Relaxed structures from a DFT study of Al on Ga's site next to a vacancy of Zn in InGaZnO4 (P2/m); Ga and Zn ordered in rows

They can include metastable forms, forms that only their symmetry keeps from distorting, and reference structures, such as a clean host or a free molecule. Many lattices were held, and may come from another functional. Learned potentials proposed many of the starting structures, and made any amorphous part.

A supercell with the defect (1 Al, 11 Ga, 12 In, 48 O and 11 Zn atoms, charge -2), relaxed in r2SCAN:
83
Lattice="1.6403 4.7527 -8.5799 1.5974 -6.6892 -8.6074 -9.9304 5.6838 -0.0275" pbc="T T T"
Ga -1.741 0.913 -17.188
O -0.132 -0.067 -16.957
O -5.034 2.797 -16.94
O -1.764 0.899 -15.008
O -6.635 3.762 -14.925
Ga -5.007 2.8 -14.691
Zn -0.072 -0.025 -14.635
O -6.689 5.643 -12.795
O 1.61 -2.885 -12.67
O -3.385 -0.011 -12.739
O -5.031 2.766 -12.749
O -1.658 2.826 -12.654
O -0.037 0.006 -12.645
In -0.069 -1.937 -11.69
In -6.679 3.748 -11.655
In -3.351 3.796 -11.687
In -1.712 0.938 -11.603
In 1.622 0.927 -11.627
In -5.02 0.913 -11.476
O -0.127 -3.85 -10.667
O -5.051 4.709 -10.652
O -6.638 7.527 -10.661
O -1.717 -1.003 -10.644
O -3.343 1.919 -10.575
O -5.008 -1.048 -10.505
O 1.588 -0.986 -10.517
O -6.735 1.886 -10.497
O -0.016 1.895 -10.5
O -1.655 4.737 -10.503
Zn -0.067 -3.843 -8.681
Zn -1.692 -0.99 -8.658
Zn -4.994 4.745 -8.691
Zn -6.631 7.568 -8.665
O -5.073 0.879 -8.587
Ga -8.311 4.708 -8.589
Ga -1.707 4.741 -8.581
Zn 1.62 4.727 -8.62
Ga -5.044 -0.993 -8.476
Ga -6.679 1.841 -8.478
Zn -3.389 1.878 -8.486
Ga -0.034 1.867 -8.548
O -3.381 -1.968 -8.403
O 1.587 0.904 -8.405
O -6.688 3.774 -8.403
O 0.015 -1.913 -8.266
O -8.33 0.892 -8.343
O -1.63 0.932 -8.301
O -0.103 3.757 -8.325
O -4.931 6.662 -8.261
O -3.314 3.867 -8.225
O -5.07 -1.119 -6.508
O -6.794 1.889 -6.517
O -0.02 1.843 -6.424
O -3.122 2.068 -6.362
O -8.329 4.709 -6.443
O -1.755 4.731 -6.371
O -0.004 -3.802 -6.319
O -1.618 -0.934 -6.313
O -4.857 4.764 -6.269
O -6.584 7.591 -6.331
Ga -8.296 0.908 -6.157
Zn -3.368 -1.886 -6.056
Ga -0.001 -1.915 -6.119
Ga -1.676 0.965 -6.12
Zn -6.583 3.749 -6.074
Al -3.297 3.813 -6.132
Ga -4.953 6.649 -6.085
Zn -0.039 3.795 -6.05
Zn -8.268 6.621 -5.985
O -0.002 -1.917 -4.172
O -1.636 0.933 -4.175
O -3.318 3.824 -4.241
O -4.953 0.921 -4.054
O -6.615 3.81 -4.094
O -8.237 6.659 -4.01
In -6.607 1.854 -3.157
In -3.346 1.886 -3.151
In -1.671 -0.965 -3.062
In -4.968 4.744 -3.062
In -0.008 1.901 -3.002
In -8.265 4.723 -3.025
O -0.04 -0.036 -2.027
O -4.965 2.854 -1.94

A supercell with the defect (1 Al, 11 Ga, 12 In, 48 O and 11 Zn atoms, charge -2), relaxed in HSE06:
83
Lattice="1.6403 4.7527 -8.5799 1.5974 -6.6892 -8.6074 -9.9304 5.6838 -0.0275" pbc="T T T"
O -0.139 -0.072 -16.966
O -5.034 2.798 -16.962
O -1.767 0.896 -15.001
O -6.624 3.768 -14.919
Ga -5.006 2.801 -14.672
Zn -0.071 -0.023 -14.627
O -6.687 5.641 -12.785
O 1.612 -2.882 -12.657
O -3.383 -0.013 -12.735
O -5.032 2.772 -12.739
O -0.038 0.007 -12.633
O -1.662 2.829 -12.639
In -0.07 -1.936 -11.692
In -3.351 3.796 -11.674
In -1.713 0.939 -11.601
In 1.622 0.928 -11.631
In -6.68 3.747 -11.644
In -5.021 0.913 -11.485
O -0.126 -3.848 -10.682
O -1.717 -1.003 -10.657
O -5.052 4.707 -10.654
O -6.642 7.527 -10.674
O -3.347 1.912 -10.585
O -5.006 -1.041 -10.517
O 1.587 -0.983 -10.525
O -6.728 1.882 -10.506
O -0.015 1.895 -10.509
O -1.65 4.736 -10.506
Zn -0.069 -3.842 -8.691
Zn -1.694 -0.99 -8.666
Zn -4.997 4.744 -8.687
Zn -6.633 7.568 -8.674
Ga 1.614 -0.979 -8.571
O -5.083 0.871 -8.573
Ga -0.037 1.865 -8.559
Ga -1.707 4.739 -8.589
Zn 1.62 4.728 -8.631
Ga -3.341 7.6 -8.59
Ga -5.05 -0.998 -8.477
Ga -6.685 1.835 -8.478
Zn -3.389 1.873 -8.483
O -3.387 -1.975 -8.413
O -8.331 0.893 -8.357
O 1.578 0.897 -8.411
O -6.7 3.768 -8.415
O 0.017 -1.91 -8.271
O -1.623 0.933 -8.31
O -0.108 3.751 -8.334
O -4.928 6.669 -8.269
O -3.307 3.869 -8.23
O -5.076 -1.144 -6.515
O -6.815 1.893 -6.524
O -0.021 1.842 -6.42
O -3.101 2.075 -6.361
O -8.335 4.707 -6.438
O -1.749 4.733 -6.365
O 0.002 -3.796 -6.309
O -1.612 -0.927 -6.304
O -4.855 4.771 -6.269
O -6.576 7.597 -6.319
Ga 0 -1.912 -6.111
Ga -8.296 0.91 -6.144
Ga -1.667 0.97 -6.108
Zn -6.588 3.747 -6.063
Al -3.289 3.818 -6.128
Ga -4.949 6.653 -6.076
Zn -3.368 -1.887 -6.046
Zn -0.035 3.794 -6.042
Zn -8.268 6.62 -5.982
O -0.005 -1.917 -4.166
O -1.639 0.935 -4.167
O -3.32 3.824 -4.235
O -6.614 3.806 -4.08
O -4.955 0.92 -4.026
O -8.24 6.658 -4.003
In -3.345 1.888 -3.15
In -1.671 -0.965 -3.063
In -6.607 1.852 -3.148
In -4.969 4.745 -3.06
In -0.006 1.902 -3.001
In -8.264 4.724 -3.024
O -0.041 -0.036 -2.043
O -4.961 2.858 -1.946

A supercell with the defect (1 Al, 11 Ga, 12 In, 48 O and 11 Zn atoms, charge -2), relaxed in PBEsol:
83
Lattice="1.6403 4.7527 -8.5799 1.5974 -6.6892 -8.6074 -9.9304 5.6838 -0.0275" pbc="T T T"
Ga -1.741 0.913 -17.187
O -0.128 -0.065 -16.955
O -5.037 2.797 -16.935
O -1.763 0.898 -15.009
O -6.635 3.763 -14.924
Ga -5.005 2.8 -14.689
Zn -0.071 -0.025 -14.634
O -6.685 5.646 -12.793
O 1.61 -2.885 -12.673
O -3.386 -0.009 -12.736
O -5.028 2.765 -12.746
O -1.66 2.827 -12.657
O -0.038 0.005 -12.648
In -0.07 -1.938 -11.691
In -6.678 3.748 -11.658
In -3.351 3.798 -11.685
In -1.712 0.938 -11.605
In 1.623 0.927 -11.629
In -5.019 0.914 -11.465
O -0.126 -3.85 -10.666
O -6.638 7.528 -10.657
O -1.717 -1.003 -10.644
O -3.338 1.921 -10.568
O -5.05 4.708 -10.648
O -5.008 -1.053 -10.505
O 1.588 -0.986 -10.521
O -6.737 1.888 -10.497
O -0.017 1.894 -10.504
O -1.656 4.736 -10.502
Zn -0.066 -3.841 -8.683
Zn -1.69 -0.991 -8.66
Zn -4.996 4.747 -8.689
Zn -6.631 7.569 -8.665
O -5.071 0.88 -8.6
Ga -0.033 1.866 -8.553
Ga -8.312 4.708 -8.593
Ga -1.705 4.741 -8.579
Zn 1.62 4.728 -8.622
Ga -5.045 -0.994 -8.475
Ga -6.679 1.84 -8.479
Zn -3.384 1.876 -8.488
O -3.377 -1.967 -8.398
O 1.59 0.904 -8.406
O -6.687 3.776 -8.4
O 0.013 -1.914 -8.266
O -8.332 0.891 -8.34
O -1.628 0.929 -8.302
O -0.097 3.756 -8.325
O -4.933 6.663 -8.261
O -3.317 3.867 -8.217
O -5.069 -1.114 -6.507
O -6.788 1.887 -6.519
O -0.016 1.844 -6.424
O -3.126 2.056 -6.368
O -8.331 4.712 -6.443
O -1.743 4.734 -6.377
O -0.007 -3.8 -6.32
O -1.624 -0.935 -6.314
O -4.869 4.765 -6.269
O -6.588 7.59 -6.334
Ga -8.295 0.912 -6.157
Zn -3.371 -1.889 -6.057
Ga -0.005 -1.913 -6.117
Ga -1.674 0.966 -6.118
Zn -6.593 3.748 -6.075
Al -3.297 3.811 -6.142
Ga -4.956 6.65 -6.082
Zn -0.034 3.794 -6.049
Zn -8.269 6.621 -5.981
O -0.003 -1.915 -4.169
O -1.638 0.934 -4.173
O -3.317 3.822 -4.242
O -4.955 0.922 -4.061
O -6.616 3.807 -4.097
O -8.235 6.661 -4.01
In -1.672 -0.965 -3.062
In -6.605 1.854 -3.15
In -3.347 1.886 -3.148
In -4.968 4.744 -3.067
In -0.008 1.901 -3.003
In -8.265 4.723 -3.027
O -0.039 -0.036 -2.025
O -4.964 2.856 -1.94

A supercell with the defect (1 Al, 11 Ga, 12 In, 48 O and 11 Zn atoms, charge -2), relaxed in RPBE:
83
Lattice="1.6403 4.7527 -8.5799 1.5974 -6.6892 -8.6074 -9.9304 5.6838 -0.0275" pbc="T T T"
O -0.129 -0.067 -16.946
O -5.027 2.798 -16.927
O -1.768 0.908 -14.998
O -6.638 3.762 -14.925
Ga -4.992 2.814 -14.695
Zn -0.07 -0.027 -14.639
O -5.028 2.759 -12.751
O -6.685 5.646 -12.797
O 1.609 -2.885 -12.674
O -3.392 -0.006 -12.731
O -1.653 2.826 -12.666
O -0.038 0.006 -12.65
In -0.071 -1.939 -11.69
In -6.675 3.748 -11.664
In -3.35 3.803 -11.713
In -1.714 0.938 -11.604
In 1.624 0.927 -11.627
In -5.018 0.915 -11.448
O -0.138 -3.856 -10.668
O -5.041 4.711 -10.654
O -6.632 7.523 -10.656
O -1.72 -1.005 -10.637
O -3.332 1.937 -10.568
O -5.007 -1.065 -10.501
O 1.59 -0.988 -10.516
O -6.746 1.896 -10.493
O -0.017 1.892 -10.498
O -1.67 4.744 -10.51
Zn -0.069 -3.841 -8.687
Zn -1.694 -0.99 -8.652
Zn -4.993 4.743 -8.695
Zn -6.628 7.566 -8.664
O -5.065 0.881 -8.638
Ga -8.31 4.706 -8.59
Ga -1.711 4.74 -8.586
Zn 1.621 4.729 -8.608
Ga -3.341 7.599 -8.587
Ga -5.042 -0.986 -8.473
Ga -6.669 1.836 -8.477
Zn -3.392 1.88 -8.488
Ga -0.037 1.866 -8.547
O -3.386 -1.97 -8.395
O 1.59 0.905 -8.396
O -6.683 3.769 -8.391
O 0.013 -1.913 -8.271
O -8.326 0.901 -8.338
O -1.642 0.938 -8.304
O -0.102 3.76 -8.332
O -4.93 6.656 -8.263
O -3.317 3.859 -8.211
O -5.076 -1.029 -6.485
O -6.718 1.836 -6.498
O -0.028 1.841 -6.419
O -8.321 4.702 -6.434
O -1.759 4.721 -6.364
O 0.003 -3.801 -6.315
O -1.627 -0.934 -6.319
O -3.188 2.037 -6.339
O -4.861 4.76 -6.264
O -6.582 7.597 -6.336
Ga -8.275 0.914 -6.162
Zn -3.387 -1.87 -6.066
Ga -0.005 -1.912 -6.113
Ga -1.699 0.97 -6.122
Zn -6.577 3.724 -6.086
Al -3.305 3.801 -6.14
Ga -4.954 6.647 -6.077
Zn -0.039 3.796 -6.049
Zn -8.267 6.622 -5.983
O -0.004 -1.912 -4.167
O -1.634 0.93 -4.177
O -3.318 3.825 -4.25
O -4.958 0.92 -4.128
O -6.619 3.809 -4.107
O -8.231 6.665 -4.009
In -6.6 1.851 -3.174
In -3.355 1.882 -3.179
In -1.673 -0.965 -3.056
In -4.968 4.741 -3.071
In -0.01 1.901 -3.002
In -8.266 4.723 -3.028
O -0.039 -0.035 -2.014
O -4.964 2.843 -1.948
